Relaxed structures: P4/nmm ThOS(001) on P-4m2 AlGaAs2(001) [zincblende (100)]

2 cells of ThOS(001) on 2 of AlGaAs2(001), with [1-10] along [110]; the film is strained by +0.7% and +0.7% in the plane and −0.6% along its normal. The learned potential PET-MAD placed the film on the substrate, for up to three pairs of terminations. DFT then relaxed up to 6 Å on each side of the interface, with the rest of the substrate held and the rest of the film rigid, and the same atoms of each slab alone.

The interface (8 Al, 16 As, 8 Ga, 16 O, 16 S and 16 Th atoms), relaxed in r2SCAN+rVV10:
80
Lattice="3.9959 3.9959 0 -3.9959 3.9959 0 0 0 60.48" pbc="T T F"
Ga 0 0 6.632
As -0.003 2.283 6.68
As 0 5.709 6.683
Al -1.999 5.991 8.175
Al 1.997 5.99 8.177
As -2.003 3.994 9.613
As 2.004 3.992 9.612
Ga 0 0 11.026
Ga 0 3.996 11.026
As 0 1.998 12.447
As 0 5.994 12.447
Al -1.998 1.998 13.862
Al 1.998 1.998 13.862
As -1.998 3.996 15.277
As 1.998 3.996 15.277
Ga 0 0 16.698
Ga 0 3.996 16.698
As 0 1.998 18.119
As 0 5.994 18.119
Al -1.998 1.998 19.534
Al 1.998 1.998 19.534
As -1.998 3.996 20.949
As 1.998 3.996 20.949
Ga 0 0 22.378
Ga 0 3.996 22.355
As 0 2.017 23.782
As 0 5.976 23.782
Al -1.998 1.999 25.209
Al 1.998 1.999 25.209
As -2.288 3.997 26.648
As 2.286 3.997 26.648
Ga -0.001 3.996 27.107
S -0.001 2.127 28.873
S -0.001 5.867 28.873
Th -1.997 3.997 29.969
Th 1.995 3.997 29.969
O -0.001 0.002 31.256
O -1.999 2 31.305
O 1.997 1.999 31.304
O -0.001 3.997 31.345
Th -0.001 2.006 32.638
Th -0.001 5.989 32.638
S -1.999 3.998 33.712
S 1.997 3.998 33.712
S -0.001 1.999 35.584
S -0.001 5.995 35.584
Th -1.999 3.997 36.664
Th 1.997 3.997 36.664
O -0.001 0.002 38.006
O -1.999 1.999 38.004
O 1.997 1.999 38.004
O -0.001 3.998 38.006
Th -0.001 2 39.346
Th -0.001 5.995 39.346
S -1.999 3.998 40.425
S 1.997 3.998 40.425
S -0.001 1.999 42.298
S -0.001 5.995 42.298
Th -1.999 3.997 43.378
Th 1.997 3.997 43.378
O -0.001 0.002 44.72
O -1.999 1.999 44.717
O 1.997 1.999 44.717
O -0.001 3.998 44.72
Th -0.001 2 46.059
Th -0.001 5.995 46.059
S -1.999 3.998 47.139
S 1.997 3.998 47.139
S -0.001 1.999 49.011
S -0.001 5.995 49.011
Th -1.999 3.998 50.089
Th 1.997 3.998 50.089
O 0.001 0 51.418
O -1.996 2 51.416
O 2 2 51.416
O 0.001 3.996 51.418
Th -0.003 1.997 52.733
Th -0.003 5.993 52.733
S -2.004 4 53.853
S 1.992 4 53.853

The strained slab of P4/nmm ThOS(001) alone (16 O, 16 S and 16 Th atoms), relaxed in r2SCAN+rVV10:
48
Lattice="3.9959 3.9959 0 -3.9959 3.9959 0 0 0 38.4" pbc="T T F"
S -0.003 2.001 6.669
S -0.002 5.997 6.669
Th -2.001 3.997 7.81
Th 1.995 3.997 7.81
O -0.001 0.002 9.147
O -2 2 9.147
O 1.996 2.001 9.147
O -0.001 3.998 9.147
Th -0.001 2.001 10.476
Th -0.002 5.996 10.476
S -1.999 3.998 11.551
S 1.997 3.998 11.551
S -0.001 2 13.424
S -0.001 5.995 13.424
Th -1.999 3.997 14.504
Th 1.997 3.997 14.504
O -0.001 0.002 15.846
O -1.999 1.999 15.843
O 1.997 1.999 15.843
O -0.001 3.998 15.846
Th -0.001 2 17.185
Th -0.001 5.996 17.185
S -1.999 3.998 18.265
S 1.997 3.998 18.265
S -0.001 2 20.137
S -0.001 5.995 20.137
Th -1.999 3.997 21.217
Th 1.997 3.997 21.217
O -0.001 0.002 22.559
O -1.999 1.999 22.557
O 1.997 1.999 22.557
O -0.001 3.998 22.559
Th -0.001 2 23.898
Th -0.001 5.996 23.898
S -1.999 3.998 24.978
S 1.997 3.998 24.978
S -0.001 2 26.851
S -0.001 5.995 26.851
Th -1.999 3.998 27.928
Th 1.997 3.998 27.928
O 0.001 0.001 29.257
O -1.996 2 29.255
O 1.999 2 29.255
O 0.001 3.997 29.257
Th -0.003 1.997 30.572
Th -0.003 5.993 30.572
S -2.005 4 31.692
S 1.991 4 31.692
